Relaxed crystal structures

NiSb3O6 (Cmmm), relaxed in r2SCAN+U+rVV10:
{"group": "Cmmm", "cell": {"a": 6.098, "b": 7.586, "c": 5.349}, "sites": [["Ni", "2a", 0, 0, 0], ["Sb", "2b", 0.5, 0, 0], ["Sb", "4f", 0.25, 0.25, 0.5], ["O", "4i", 0, 0.2532, 0], ["O", "8o", 0.2572, 0, 0.2616]]}

NiSb3O6 (Pbam), relaxed in r2SCAN+U+rVV10:
{"group": "Pbam", "cell": {"a": 8.229, "b": 8.425, "c": 17.966}, "sites": [["Sb", "4f", 0, 0.5, 0.0816], ["Ni", "4f", 0, 0.5, 0.2532], ["Ni", "4f", 0, 0.5, 0.4175], ["Sb", "8i", 0.3277, 0.3364, 0.1605], ["Sb", "8i", 0.1687, 0.1706, 0.3329], ["Sb", "4h", 0.3402, 0.3275, 0.5], ["O", "4g", 0.1217, 0.6, 0], ["O", "8i", 0.1388, 0.5978, 0.1647], ["O", "8i", 0.0961, 0.638, 0.334], ["O", "4h", 0.1398, 0.5979, 0.5], ["O", "8i", 0.1416, 0.3133, 0.0953], ["O", "8i", 0.1872, 0.3329, 0.2528], ["O", "8i", 0.1781, 0.3249, 0.4173]]}

NiSb3O6 (P1), relaxed in r2SCAN+U+rVV10:
{"group": "P1", "cell": {"a": 5.165, "b": 9.028, "c": 7.357, "alpha": 114.58, "beta": 89.68, "gamma": 90.3}, "sites": [["Ni", "1a", 0, 0.34, 0], ["Ni", "1a", 0.5053, 0.8427, -0.0053], ["Sb", "1a", 0.0017, 0.6721, -0.0064], ["Sb", "1a", 0.5082, 0.1805, 0.0039], ["Sb", "1a", 0.0217, 0.1043, 0.3193], ["Sb", "1a", 0.4915, 0.6307, 0.3156], ["Sb", "1a", -0.0023, 0.8986, 0.685], ["Sb", "1a", 0.5079, 0.4112, 0.6716], ["O", "1a", 0.352, 0.0614, 0.1707], ["O", "1a", 0.8619, 0.2317, 0.1939], ["O", "1a", 0.8391, 0.8854, 0.1608], ["O", "1a", 0.8227, 0.5648, 0.147], ["O", "1a", 0.3167, 0.7432, 0.1652], ["O", "1a", 0.3005, 0.4319, 0.2063], ["O", "1a", 0.6624, 0.9459, 0.8227], ["O", "1a", 0.169, 0.7751, 0.8296], ["O", "1a", 0.1544, 0.1121, 0.8302], ["O", "1a", 0.1775, 0.4617, 0.8428], ["O", "1a", 0.7002, 0.2864, 0.7777], ["O", "1a", 0.6888, 0.6266, 0.8214]]}

NiSb3O6 (P42), relaxed in r2SCAN+U+rVV10:
{"group": "P4_2", "cell": {"a": 8.299, "c": 18.046}, "sites": [["Sb", "2c", 0, 0.5, 0.0827], ["Ni", "2c", 0, 0.5, 0.2578], ["Ni", "2c", 0, 0.5, 0.4168], ["Sb", "2c", 0, 0.5, 0.5833], ["Ni", "2c", 0, 0.5, 0.7542], ["Ni", "2c", 0, 0.5, 0.9151], ["Sb", "4d", 0.175, 0.1395, 0.3417], ["Sb", "4d", 0.1675, 0.1593, 0.6766], ["Sb", "4d", 0.636, 0.3258, 0.0002], ["Sb", "4d", 0.6781, 0.3005, 0.3533], ["Sb", "4d", 0.6618, 0.3162, 0.6692], ["O", "4d", 0.1262, 0.6034, 0.0056], ["O", "4d", 0.0985, 0.6358, 0.336], ["O", "4d", 0.0957, 0.6314, 0.665], ["O", "4d", 0.4338, 0.1493, 0.0068], ["O", "4d", 0.4091, 0.1465, 0.3323], ["O", "4d", 0.4056, 0.1376, 0.6672], ["O", "4d", 0.1403, 0.312, 0.0973], ["O", "4d", 0.1721, 0.314, 0.2538], ["O", "4d", 0.1723, 0.3063, 0.4223], ["O", "4d", 0.1705, 0.3165, 0.5891], ["O", "4d", 0.192, 0.3328, 0.7493], ["O", "4d", 0.1007, 0.2782, 0.9026]]}

NiSb3O6 (P-3), relaxed in r2SCAN+U+rVV10:
{"group": "P-3", "cell": {"a": 5.148, "c": 29.017}, "sites": [["Ni", "2d", "1/3", "2/3", -0.0078], ["Ni", "2d", "1/3", "2/3", 0.0834], ["Sb", "2c", 0, 0, 0.072], ["Sb", "2d", "2/3", "1/3", 0.148], ["Sb", "2d", "1/3", "2/3", 0.2324], ["Sb", "2c", 0, 0, 0.3019], ["Sb", "2d", "2/3", "1/3", 0.3842], ["Sb", "2d", "1/3", "2/3", 0.4536], ["O", "6g", 0.3226, -0.0249, 0.0405], ["O", "6g", 0.6928, 0.006, 0.1167], ["O", "6g", 0.3114, -0.0219, 0.2671], ["O", "6g", 0.6448, -0.0006, 0.4188]]}

NiSb3O6 (P2/c), relaxed in r2SCAN+U+rVV10:
{"group": "P2/c", "cell": {"a": 42.058, "b": 5.078, "c": 5.44, "beta": 89.05}, "sites": [["Ni", "4g", 0.0152, 0.7588, 0.4627], ["Ni", "4g", 0.1095, 0.7624, 0.5122], ["Sb", "4g", 0.0708, 0.7472, 0.0907], ["Sb", "4g", 0.1708, 0.7061, 0.1429], ["Sb", "4g", 0.243, 0.2977, 0.1301], ["Sb", "4g", 0.3175, 0.2034, 0.4832], ["Sb", "4g", 0.3898, 0.7971, 0.4746], ["Sb", "4g", 0.4645, 0.6995, 0.1024], ["O", "2e", 0, 0.0519, 0.25], ["O", "4g", 0.0297, 0.592, 0.1183], ["O", "4g", 0.0628, 0.9061, 0.4367], ["O", "4g", 0.0895, 0.4433, 0.3035], ["O", "4g", 0.1151, 0.879, 0.1542], ["O", "4g", 0.153, 0.6136, 0.4829], ["O", "4g", 0.2074, 0.5078, 0.293], ["O", "4g", 0.2635, 0.4038, 0.4503], ["O", "4g", 0.2972, 0.0974, 0.1625], ["O", "4g", 0.3537, 0.0004, 0.3212], ["O", "4g", 0.4102, 0.9026, 0.1487], ["O", "4g", 0.4437, 0.5955, 0.4291], ["O", "2f", 0.5, 0.4678, 0.25]]}

NiSb3O6 (P-1), relaxed in r2SCAN+U+rVV10:
{"group": "P-1", "cell": {"a": 42.054, "b": 5.06, "c": 5.429, "alpha": 89.94, "beta": 88.76, "gamma": 89.9}, "sites": [["Sb", "2i", 0.0206, 0.7505, 0.4456], ["Ni", "2i", 0.0203, 0.2567, 0.9753], ["Ni", "2i", 0.0733, 0.751, 0.0862], ["Ni", "2i", 0.0726, 0.2537, 0.5838], ["Ni", "2i", 0.1082, 0.7556, 0.5097], ["Sb", "2i", 0.1064, 0.2472, 0.0057], ["Sb", "2i", 0.1726, 0.7129, 0.1435], ["Sb", "2i", 0.17, 0.2824, 0.6321], ["Sb", "2i", 0.2438, 0.2886, 0.1379], ["Sb", "2i", 0.2418, 0.6961, 0.6378], ["Sb", "2i", 0.3171, 0.2118, 0.4894], ["Sb", "2i", 0.3179, 0.803, 0.9874], ["Sb", "2i", 0.3895, 0.804, 0.4776], ["Sb", "2i", 0.39, 0.2117, 0.9777], ["Sb", "2i", 0.4648, 0.7006, 0.1027], ["Sb", "2i", 0.4642, 0.2995, 0.6029], ["O", "2i", -0.0008, 0.0595, 0.2664], ["O", "2i", 0.0268, 0.6163, 0.111], ["O", "2i", 0.0259, 0.4052, 0.6047], ["O", "2i", 0.0619, 0.9036, 0.4382], ["O", "2i", 0.0635, 0.1006, 0.934], ["O", "2i", 0.0907, 0.4435, 0.2914], ["O", "2i", 0.0909, 0.5508, 0.8003], ["O", "2i", 0.1188, 0.9191, 0.1675], ["O", "2i", 0.1205, 0.1086, 0.6759], ["O", "2i", 0.1525, 0.6048, 0.4743], ["O", "2i", 0.152, 0.3925, 0.9855], ["O", "2i", 0.2082, 0.5058, 0.2988], ["O", "2i", 0.2054, 0.499, 0.8013], ["O", "2i", 0.2631, 0.3944, 0.4617], ["O", "2i", 0.2632, 0.5901, 0.9549], ["O", "2i", 0.2972, 0.1057, 0.1663], ["O", "2i", 0.2974, 0.9091, 0.6691], ["O", "2i", 0.3533, 0.006, 0.3246], ["O", "2i", 0.3541, 1.004, 0.825], ["O", "2i", 0.4102, 0.9101, 0.1516], ["O", "2i", 0.4102, 0.1056, 0.6494], ["O", "2i", 0.4439, 0.5972, 0.4302], ["O", "2i", 0.4436, 0.4052, 0.9316], ["O", "2i", 0.5003, 0.468, 0.2489]]}

NiSb3O6 (P1), relaxed in r2SCAN+U+rVV10:
{"group": "P1", "cell": {"a": 42.186, "b": 5.049, "c": 5.425, "alpha": 89.87, "beta": 88.79, "gamma": 89.93}, "sites": [["Ni", "1a", 0.017, 0.7588, 0.4627], ["Ni", "1a", 0.0167, 0.2625, 0.9775], ["Ni", "1a", 0.1119, 0.766, 0.518], ["Ni", "1a", 0.1119, 0.2498, 0.0191], ["Sb", "1a", 0.0727, 0.7588, 0.099], ["Sb", "1a", 0.0726, 0.2572, 0.6007], ["Sb", "1a", 0.1759, 0.7023, 0.1535], ["Sb", "1a", 0.1758, 0.3104, 0.6543], ["Sb", "1a", 0.2481, 0.29, 0.1802], ["Sb", "1a", 0.2482, 0.7201, 0.6794], ["Sb", "1a", 0.3223, 0.2012, 0.5333], ["Sb", "1a", 0.3222, 0.8082, 1.0339], ["Sb", "1a", 0.3945, 0.7887, 0.4809], ["Sb", "1a", 0.3945, 0.2196, 0.9802], ["Sb", "1a", 0.469, 0.6967, 0.0993], ["Sb", "1a", 0.469, 0.3093, 0.6], ["O", "1a", -0.0008, 0.0682, 0.2675], ["O", "1a", 0.031, 0.6144, 0.1197], ["O", "1a", 0.0304, 0.4081, 0.6197], ["O", "1a", 0.0628, 0.9156, 0.4438], ["O", "1a", 0.0628, 0.1052, 0.9457], ["O", "1a", 0.0904, 0.4504, 0.3108], ["O", "1a", 0.0902, 0.5659, 0.8081], ["O", "1a", 0.1157, 0.8918, 0.1628], ["O", "1a", 0.1157, 0.1224, 0.6645], ["O", "1a", 0.155, 0.6161, 0.4912], ["O", "1a", 0.1549, 0.3979, 0.9916], ["O", "1a", 0.2091, 0.4889, 0.3247], ["O", "1a", 0.2091, 0.5223, 0.8246], ["O", "1a", 0.2659, 0.4091, 0.5012], ["O", "1a", 0.2659, 0.6008, 1.0009], ["O", "1a", 0.2995, 0.1018, 0.2122], ["O", "1a", 0.2996, 0.908, 0.7124], ["O", "1a", 0.355, -0.0181, 0.3516], ["O", "1a", 0.3549, 1.0269, 0.8515], ["O", "1a", 0.412, 0.907, 0.1531], ["O", "1a", 0.412, 0.1009, 0.6529], ["O", "1a", 0.4462, 0.6024, 0.4322], ["O", "1a", 0.4462, 0.4043, 0.9324], ["O", "1a", 0.5021, 0.4721, 0.2757], ["Sb", "1a", -0.0199, 0.2473, 0.5518], ["Ni", "1a", -0.0192, 0.7636, 0.0413], ["Ni", "1a", -0.0713, 0.2624, 0.9239], ["Ni", "1a", -0.0703, 0.7457, 0.4316], ["Ni", "1a", -0.1068, 0.2485, 0.5021], ["Sb", "1a", -0.1054, 0.7596, 1.01], ["Sb", "1a", -0.1686, 0.2728, 0.8727], ["Sb", "1a", -0.1682, 0.7261, 0.3874], ["Sb", "1a", -0.2398, 0.7001, 0.9118], ["Sb", "1a", -0.2395, 0.3077, 0.4113], ["Sb", "1a", -0.3138, 0.7845, 0.5569], ["Sb", "1a", -0.314, 0.2167, 0.0566], ["Sb", "1a", -0.3861, 0.1976, 0.5254], ["Sb", "1a", -0.3861, 0.8042, 0.0258], ["Sb", "1a", -0.4601, 0.2919, 0.9005], ["Sb", "1a", -0.46, 0.713, 0.3998], ["O", "1a", 0.0001, 0.9622, 0.7528], ["O", "1a", -0.0262, 0.4125, 0.8823], ["O", "1a", -0.0259, 0.5888, 0.3939], ["O", "1a", -0.0621, 0.101, 0.5766], ["O", "1a", -0.0635, 0.9121, 0.0819], ["O", "1a", -0.0909, 0.565, 0.7212], ["O", "1a", -0.0902, 0.455, 0.2115], ["O", "1a", -0.1194, 0.0868, 0.8437], ["O", "1a", -0.1212, 0.8995, 0.334], ["O", "1a", -0.1519, 0.3931, 0.5384], ["O", "1a", -0.1514, 0.6063, 0.0327], ["O", "1a", -0.2073, 0.4776, 0.7327], ["O", "1a", -0.2065, 0.5245, 0.2302], ["O", "1a", -0.2622, 0.6018, 0.5893], ["O", "1a", -0.2623, 0.4072, 0.0911], ["O", "1a", -0.2964, 0.9044, 0.8788], ["O", "1a", -0.2965, 0.0974, 0.3781], ["O", "1a", -0.3535, 0.9774, 0.6981], ["O", "1a", -0.3536, 1.0247, 0.1977], ["O", "1a", -0.409, 0.0969, 0.854], ["O", "1a", -0.409, 0.9052, 0.3544], ["O", "1a", -0.4415, 0.4107, 0.5753], ["O", "1a", -0.4414, 0.5935, 0.0751], ["O", "1a", 0.5021, 0.5333, 0.7757]]}

NiSb2O4 (P21/c), relaxed in r2SCAN+U+rVV10:
{"group": "P2_1/c", "cell": {"a": 8.036, "b": 4.87, "c": 5.599, "beta": 95.86}, "sites": [["Ni", "2a", 0, 0, 0], ["Sb", "4e", 0.3003, 1.006, 0.6981], ["O", "4e", 0.0949, 0.1919, 0.7186], ["O", "4e", 0.2424, 0.8245, 0.0007]]}

NiSb3O6 (P-1), relaxed in r2SCAN+U+rVV10:
{"group": "P-1", "cell": {"a": 5.263, "b": 9.066, "c": 24.288, "alpha": 88.28, "beta": 86.97, "gamma": 90.03}, "sites": [["Ni", "2i", 0.0029, 0.3336, -0.0102], ["Ni", "2i", 0.5021, 0.8344, -0.0098], ["Ni", "2i", -0.024, 0.3254, 0.098], ["Ni", "2i", 0.4751, 0.8257, 0.0989], ["Sb", "2i", -0.0211, -0.0071, 0.0849], ["Sb", "2i", 0.4793, 0.4931, 0.0839], ["Sb", "2i", 0.4577, 0.155, 0.1727], ["Sb", "2i", -0.0421, 0.65, 0.1725], ["O", "2i", 0.321, 0.9831, 0.0481], ["O", "2i", 0.8421, 0.1687, 0.0474], ["O", "2i", 0.8005, 0.8363, 0.048], ["O", "2i", 0.8214, 0.4834, 0.0472], ["O", "2i", 0.342, 0.6706, 0.0474], ["O", "2i", 0.3016, 0.3353, 0.0471], ["O", "2i", 0.655, -0.0062, 0.1376], ["O", "2i", 0.1137, 0.8306, 0.1374], ["O", "2i", 0.1257, 0.1419, 0.1379], ["O", "2i", 0.1569, 0.4923, 0.1356], ["O", "2i", 0.6163, 0.3323, 0.1357], ["O", "2i", 0.6264, 0.6422, 0.1375], ["Sb", "2i", 0.4041, 0.2787, 0.308], ["Sb", "2i", 0.9045, 0.499, 0.308], ["Sb", "2i", 0.3857, 0.7805, 0.3079], ["Sb", "2i", 0.8879, 0.9959, 0.3051], ["Sb", "2i", 0.3434, 0.4944, 0.4346], ["Sb", "2i", 0.8431, 0.265, 0.4342], ["Sb", "2i", 0.3443, 0.9975, 0.4337], ["Sb", "2i", 0.844, 0.7649, 0.4338], ["O", "2i", 0.7397, 0.3351, 0.2734], ["O", "2i", 0.2402, 0.4484, 0.2735], ["O", "2i", 0.7163, 0.8337, 0.2705], ["O", "2i", 0.2182, 0.9426, 0.2691], ["O", "2i", 0.5347, 0.3765, 0.3746], ["O", "2i", 1.0351, 0.3885, 0.3741], ["O", "2i", 0.527, 0.8855, 0.3711], ["O", "2i", 1.0266, 0.8901, 0.371], ["O", "2i", 0.6594, 0.4262, 0.4719], ["O", "2i", 0.1575, 0.3277, 0.4725], ["O", "2i", 0.6589, 0.9272, 0.4704], ["O", "2i", 0.1604, 0.8284, 0.4695]]}

NiSb3O6 (P-1), relaxed in r2SCAN+U+rVV10:
{"group": "P-1", "cell": {"a": 7.487, "b": 8.238, "c": 10.006, "alpha": 88.09, "beta": 80.04, "gamma": 74.78}, "sites": [["Ni", "2i", 0.0103, 0.048, 0.3525], ["Ni", "2i", 0.123, 0.3335, 0.5617], ["Sb", "2i", 0.1152, 0.2071, 0.9079], ["Sb", "2i", 0.176, 0.4168, 0.2034], ["Sb", "2i", 0.2869, 0.6496, 0.76], ["Sb", "2i", 0.2936, 0.6952, 0.4083], ["Sb", "2i", 0.3144, 0.8486, 0.0865], ["Sb", "2i", 0.4914, 0.9588, 0.6531], ["O", "2i", 0.0097, 0.7228, 0.738], ["O", "2i", 0.0264, 0.8278, 0.4576], ["O", "2i", 0.0382, 0.9293, 0.1617], ["O", "2i", 0.0869, 0.3725, 0.763], ["O", "2i", 0.1484, 0.4904, 0.3992], ["O", "2i", 0.232, 0.718, 0.9514], ["O", "2i", 0.2698, 0.8658, 0.654], ["O", "2i", 0.2967, 0.9446, 0.3306], ["O", "2i", 0.3318, 0.6516, 0.2075], ["O", "2i", 0.3632, 0.0877, 0.8159], ["O", "2i", 0.3817, 0.1469, 0.5297], ["O", "2i", 0.4201, 0.2432, 0.2451]]}
